Relaxed surfaces of MnCo3Al2 (P4/mmm)

Miller indices refer to the conventional cell with roughly a = 2.9 Å, c = 8.5 Å. A slab's termination, or an adsorbate's site, needn't be the most stable one. Unless it was free, the lattice is the bulk crystal's, which may come from another functional.

A (110) slab with H added as an adsorbate (32 Al, 48 Co, 1 H and 16 Mn atoms, net moment 7.5 μB), relaxed in RPBE with the first 48 atoms held:
97
Lattice="8.1947 0 0 0 17.1406 0 0 0 20.426" pbc="T T F"
Al 0 2.863 5.826
Al 4.097 2.863 5.826
Al 0 5.721 5.805
Al 4.097 5.721 5.805
Al 0 11.42 5.805
Al 4.097 11.42 5.805
Al 0 14.278 5.826
Al 4.097 14.278 5.826
Mn 0 0 5.866
Mn 4.097 0 5.866
Mn 0 8.57 5.868
Mn 4.097 8.57 5.868
Co 2.049 1.464 5.981
Co 6.146 1.464 5.981
Co 2.049 4.292 5.957
Co 6.146 4.292 5.957
Co 2.049 7.116 5.986
Co 6.146 7.116 5.986
Co 2.049 10.024 5.986
Co 6.146 10.024 5.986
Co 2.049 12.849 5.957
Co 6.146 12.849 5.957
Co 2.049 15.677 5.981
Co 6.146 15.677 5.981
Mn 2.049 0 7.909
Mn 6.146 0 7.909
Co 0 1.405 7.947
Co 4.097 1.405 7.947
Co 0 4.286 7.949
Co 4.097 4.286 7.949
Co 0 7.165 7.945
Co 4.097 7.165 7.945
Mn 2.049 8.57 7.916
Mn 6.146 8.57 7.916
Co 0 9.976 7.945
Co 4.097 9.976 7.945
Co 0 12.854 7.949
Co 4.097 12.854 7.949
Co 0 15.735 7.947
Co 4.097 15.735 7.947
Al 2.049 2.854 7.955
Al 6.146 2.854 7.955
Al 2.049 5.717 7.956
Al 6.146 5.717 7.956
Al 2.049 11.424 7.956
Al 6.146 11.424 7.956
Al 2.049 14.286 7.955
Al 6.146 14.286 7.955
Mn 0 0 10.003
Mn 4.097 0 10.029
Co 2.047 1.407 9.987
Co 6.148 1.407 9.987
Al 0 2.852 9.963
Al 4.097 2.853 9.974
Co 2.051 4.286 9.975
Co 6.144 4.286 9.975
Al 0 5.713 9.975
Al 4.097 5.717 9.972
Co 2.047 7.159 9.984
Co 6.147 7.159 9.984
Mn 0 8.57 10.018
Mn 4.097 8.57 10.019
Co 2.047 9.981 9.984
Co 6.147 9.981 9.984
Al 0 11.428 9.975
Al 4.097 11.423 9.972
Co 2.051 12.855 9.975
Co 6.144 12.855 9.975
Al 0 14.289 9.963
Al 4.097 14.288 9.974
Co 2.047 15.734 9.987
Co 6.148 15.734 9.987
Co 0 7.104 11.949
Co 0 10.037 11.949
Co 0 1.478 11.982
Co 4.097 1.47 11.959
Co 0 4.256 11.965
Co 4.097 4.291 11.972
Co 4.097 7.1 11.953
Co 4.097 10.04 11.953
Co 4.097 12.85 11.972
Co 0 12.884 11.965
Co 0 15.663 11.982
Co 4.097 15.671 11.959
Mn 2.059 0 12.09
Mn 6.136 0 12.09
Al 2.055 2.862 12.11
Al 6.14 2.862 12.11
Al 2.041 5.711 12.124
Al 6.153 5.711 12.124
Mn 2.051 8.57 12.058
Mn 6.144 8.57 12.058
Al 2.041 11.43 12.124
Al 6.153 11.43 12.124
Al 2.055 14.279 12.11
Al 6.14 14.279 12.11
H 0 0 12.836

A (110) slab (32 Al, 48 Co and 16 Mn atoms, net moment 7.7 μB), relaxed in RPBE with the first 48 atoms held:
96
Lattice="8.1947 0 0 0 17.1406 0 0 0 20.426" pbc="T T F"
Al 0 2.863 5.826
Al 4.097 2.863 5.826
Al 0 5.721 5.805
Al 4.097 5.721 5.805
Al 0 11.42 5.805
Al 4.097 11.42 5.805
Al 0 14.278 5.826
Al 4.097 14.278 5.826
Mn 0 0 5.866
Mn 4.097 0 5.866
Mn 0 8.57 5.868
Mn 4.097 8.57 5.868
Co 2.049 1.464 5.981
Co 6.146 1.464 5.981
Co 2.049 4.292 5.957
Co 6.146 4.292 5.957
Co 2.049 7.116 5.986
Co 6.146 7.116 5.986
Co 2.049 10.024 5.986
Co 6.146 10.024 5.986
Co 2.049 12.849 5.957
Co 6.146 12.849 5.957
Co 2.049 15.677 5.981
Co 6.146 15.677 5.981
Mn 2.049 0 7.909
Mn 6.146 0 7.909
Co 0 1.405 7.947
Co 4.097 1.405 7.947
Co 0 4.286 7.949
Co 4.097 4.286 7.949
Co 0 7.165 7.945
Co 4.097 7.165 7.945
Mn 2.049 8.57 7.916
Mn 6.146 8.57 7.916
Co 0 9.976 7.945
Co 4.097 9.976 7.945
Co 0 12.854 7.949
Co 4.097 12.854 7.949
Co 0 15.735 7.947
Co 4.097 15.735 7.947
Al 2.049 2.854 7.955
Al 6.146 2.854 7.955
Al 2.049 5.717 7.956
Al 6.146 5.717 7.956
Al 2.049 11.424 7.956
Al 6.146 11.424 7.956
Al 2.049 14.286 7.955
Al 6.146 14.286 7.955
Mn 0 0 10.023
Mn 4.097 0 10.022
Co 2.049 1.408 9.98
Co 6.146 1.408 9.98
Al 0 2.854 9.973
Al 4.097 2.855 9.973
Co 2.048 4.287 9.978
Co 6.146 4.287 9.978
Al 0 5.717 9.974
Al 4.097 5.717 9.973
Co 2.049 7.161 9.983
Co 6.146 7.161 9.983
Mn 0 8.57 10.015
Mn 4.097 8.57 10.016
Co 2.049 9.979 9.983
Co 6.146 9.979 9.983
Al 0 11.423 9.974
Al 4.097 11.423 9.973
Co 2.048 12.854 9.978
Co 6.146 12.854 9.978
Al 0 14.287 9.973
Al 4.097 14.286 9.973
Co 2.049 15.732 9.98
Co 6.146 15.732 9.98
Co 0 7.113 11.948
Co 4.097 7.11 11.949
Co 0 10.028 11.948
Co 4.097 10.031 11.949
Co 0 1.473 11.952
Co 4.097 1.466 11.95
Co 0 4.289 11.974
Co 4.097 4.292 11.974
Co 4.097 12.848 11.974
Co 0 12.851 11.974
Co 0 15.668 11.952
Co 4.097 15.674 11.95
Mn 2.046 0 12.059
Mn 6.148 0 12.059
Al 2.051 2.862 12.102
Al 6.143 2.862 12.102
Al 2.047 5.72 12.124
Al 6.147 5.72 12.124
Mn 2.05 8.57 12.055
Mn 6.144 8.57 12.055
Al 2.047 11.421 12.124
Al 6.147 11.421 12.124
Al 2.051 14.278 12.102
Al 6.143 14.278 12.102

A (110) slab with Cl added as an adsorbate (40 Al, 1 Cl, 60 Co and 20 Mn atoms, net moment 11.1 μB), relaxed in r2SCAN with the first 72 atoms held:
121
Lattice="8.0758 0 0 0 16.9328 0 0 0 22.3558" pbc="T T F"
Co 2.019 1.457 5.848
Co 6.057 1.457 5.848
Co 2.019 15.476 5.848
Co 6.057 15.476 5.848
Mn 0 0 5.915
Mn 4.038 0 5.915
Al 0 2.824 5.857
Al 4.038 2.824 5.857
Co 2.019 4.24 5.9
Co 6.057 4.24 5.9
Al 0 5.623 5.911
Al 4.038 5.623 5.911
Co 2.019 6.99 5.864
Co 6.057 6.99 5.864
Mn 0 8.466 5.911
Mn 4.038 8.466 5.911
Co 2.019 9.943 5.864
Co 6.057 9.943 5.864
Al 0 11.31 5.911
Al 4.038 11.31 5.911
Co 2.019 12.693 5.9
Co 6.057 12.693 5.9
Al 0 14.109 5.857
Al 4.038 14.109 5.857
Mn 2.019 0 7.861
Mn 6.057 0 7.861
Co 0 1.422 7.905
Co 4.038 1.422 7.905
Al 2.019 2.808 7.899
Al 6.057 2.808 7.899
Co 0 4.225 7.948
Co 4.038 4.225 7.948
Al 2.019 5.65 7.905
Al 6.057 5.65 7.905
Co 0 7.047 7.906
Co 4.038 7.047 7.906
Mn 2.019 8.466 7.861
Mn 6.057 8.466 7.861
Co 0 9.886 7.906
Co 4.038 9.886 7.906
Al 2.019 11.283 7.905
Al 6.057 11.283 7.905
Co 0 12.708 7.948
Co 4.038 12.708 7.948
Al 2.019 14.124 7.899
Al 6.057 14.124 7.899
Co 0 15.511 7.905
Co 4.038 15.511 7.905
Mn 0 0 9.928
Mn 4.038 0 9.928
Co 2.019 1.41 9.928
Co 6.057 1.41 9.928
Al 0 2.792 9.928
Al 4.038 2.792 9.928
Co 2.019 4.23 9.928
Co 6.057 4.23 9.928
Al 0 5.665 9.928
Al 4.038 5.665 9.928
Co 2.019 7.055 9.928
Co 6.057 7.055 9.928
Mn 0 8.466 9.928
Mn 4.038 8.466 9.928
Co 2.019 9.878 9.928
Co 6.057 9.878 9.928
Al 0 11.268 9.928
Al 4.038 11.268 9.928
Co 2.019 12.703 9.928
Co 6.057 12.703 9.928
Al 0 14.141 9.928
Al 4.038 14.141 9.928
Co 2.019 15.523 9.928
Co 6.057 15.523 9.928
Co 4.039 4.219 11.902
Co 8.074 4.219 11.902
Al 6.057 5.646 11.946
Al 2.019 5.651 11.944
Al 2.019 11.282 11.944
Al 6.057 11.287 11.946
Co 4.039 12.714 11.902
Co 8.074 12.714 11.902
Mn 2.019 0 11.997
Mn 6.057 0 11.995
Co 0 1.422 11.951
Co 4.038 1.422 11.951
Al 2.019 2.808 11.957
Al 6.057 2.806 11.954
Co 4.039 7.05 11.962
Co 8.074 7.05 11.962
Mn 2.019 8.466 11.986
Mn 6.057 8.466 12.003
Co 4.039 9.883 11.962
Co 8.074 9.883 11.962
Al 2.019 14.125 11.957
Al 6.057 14.127 11.954
Co 0 15.511 11.951
Co 4.038 15.511 11.951
Mn 4.042 0 13.942
Mn 8.071 0 13.942
Co 2.019 4.266 13.944
Al 4.058 5.606 13.926
Al 8.056 5.606 13.926
Al 4.058 11.327 13.926
Al 8.056 11.327 13.926
Co 2.019 12.667 13.944
Co 2.019 1.453 14.009
Co 6.057 1.461 14.005
Al 0.011 2.821 13.997
Al 4.027 2.821 13.997
Co 6.057 4.221 13.962
Co 6.057 6.989 13.995
Mn 4.053 8.466 13.989
Mn 8.061 8.466 13.989
Co 6.057 9.944 13.995
Co 6.057 12.712 13.962
Al 0.011 14.112 13.997
Al 4.027 14.112 13.997
Co 2.019 15.479 14.009
Co 6.057 15.472 14.005
Co 2.019 6.935 14.072
Co 2.019 9.998 14.072
Cl 2.019 8.467 15.77

A (110) slab (40 Al, 60 Co and 20 Mn atoms, net moment 10.1 μB), relaxed in r2SCAN with the first 72 atoms held:
120
Lattice="8.0758 0 0 0 16.9328 0 0 0 22.3558" pbc="T T F"
Co 2.019 1.457 5.848
Co 6.057 1.457 5.848
Co 2.019 15.476 5.848
Co 6.057 15.476 5.848
Mn 0 0 5.915
Mn 4.038 0 5.915
Al 0 2.824 5.857
Al 4.038 2.824 5.857
Co 2.019 4.24 5.9
Co 6.057 4.24 5.9
Al 0 5.623 5.911
Al 4.038 5.623 5.911
Co 2.019 6.99 5.864
Co 6.057 6.99 5.864
Mn 0 8.466 5.911
Mn 4.038 8.466 5.911
Co 2.019 9.943 5.864
Co 6.057 9.943 5.864
Al 0 11.31 5.911
Al 4.038 11.31 5.911
Co 2.019 12.693 5.9
Co 6.057 12.693 5.9
Al 0 14.109 5.857
Al 4.038 14.109 5.857
Mn 2.019 0 7.861
Mn 6.057 0 7.861
Co 0 1.422 7.905
Co 4.038 1.422 7.905
Al 2.019 2.808 7.899
Al 6.057 2.808 7.899
Co 0 4.225 7.948
Co 4.038 4.225 7.948
Al 2.019 5.65 7.905
Al 6.057 5.65 7.905
Co 0 7.047 7.906
Co 4.038 7.047 7.906
Mn 2.019 8.466 7.861
Mn 6.057 8.466 7.861
Co 0 9.886 7.906
Co 4.038 9.886 7.906
Al 2.019 11.283 7.905
Al 6.057 11.283 7.905
Co 0 12.708 7.948
Co 4.038 12.708 7.948
Al 2.019 14.124 7.899
Al 6.057 14.124 7.899
Co 0 15.511 7.905
Co 4.038 15.511 7.905
Mn 0 0 9.928
Mn 4.038 0 9.928
Co 2.019 1.41 9.928
Co 6.057 1.41 9.928
Al 0 2.792 9.928
Al 4.038 2.792 9.928
Co 2.019 4.23 9.928
Co 6.057 4.23 9.928
Al 0 5.665 9.928
Al 4.038 5.665 9.928
Co 2.019 7.055 9.928
Co 6.057 7.055 9.928
Mn 0 8.466 9.928
Mn 4.038 8.466 9.928
Co 2.019 9.878 9.928
Co 6.057 9.878 9.928
Al 0 11.268 9.928
Al 4.038 11.268 9.928
Co 2.019 12.703 9.928
Co 6.057 12.703 9.928
Al 0 14.141 9.928
Al 4.038 14.141 9.928
Co 2.019 15.523 9.928
Co 6.057 15.523 9.928
Co 0 4.224 11.908
Co 4.037 4.224 11.908
Co 0 12.709 11.908
Co 4.037 12.708 11.908
Mn 2.018 0 11.995
Mn 6.056 0 11.995
Co -0.001 1.422 11.951
Co 4.038 1.422 11.951
Al 2.018 2.808 11.957
Al 6.056 2.808 11.956
Al 2.018 5.649 11.951
Al 6.056 5.649 11.952
Co -0.001 7.048 11.951
Co 4.037 7.046 11.951
Mn 2.019 8.466 11.994
Mn 6.056 8.466 11.995
Co -0.001 9.885 11.951
Co 4.037 9.886 11.951
Al 2.018 11.284 11.951
Al 6.056 11.284 11.952
Al 2.018 14.125 11.957
Al 6.056 14.125 11.956
Co -0.001 15.51 11.951
Co 4.038 15.511 11.951
Mn 4.038 0 13.942
Mn 8.074 0 13.942
Al 4.038 5.621 13.945
Al 8.073 5.621 13.942
Mn 0 8.466 13.947
Mn 4.036 8.466 13.947
Al 4.038 11.312 13.945
Al 8.073 11.312 13.942
Co 2.018 1.454 14.008
Co 6.056 1.456 14.007
Al -0.001 2.824 13.997
Al 4.037 2.824 13.996
Co 2.015 4.239 13.959
Co 6.058 4.237 13.959
Co 2.019 6.988 13.994
Co 6.054 6.992 13.991
Co 2.019 9.945 13.994
Co 6.054 9.941 13.991
Co 2.015 12.694 13.959
Co 6.058 12.696 13.959
Al -0.001 14.109 13.997
Al 4.037 14.108 13.996
Co 2.018 15.479 14.008
Co 6.056 15.477 14.007
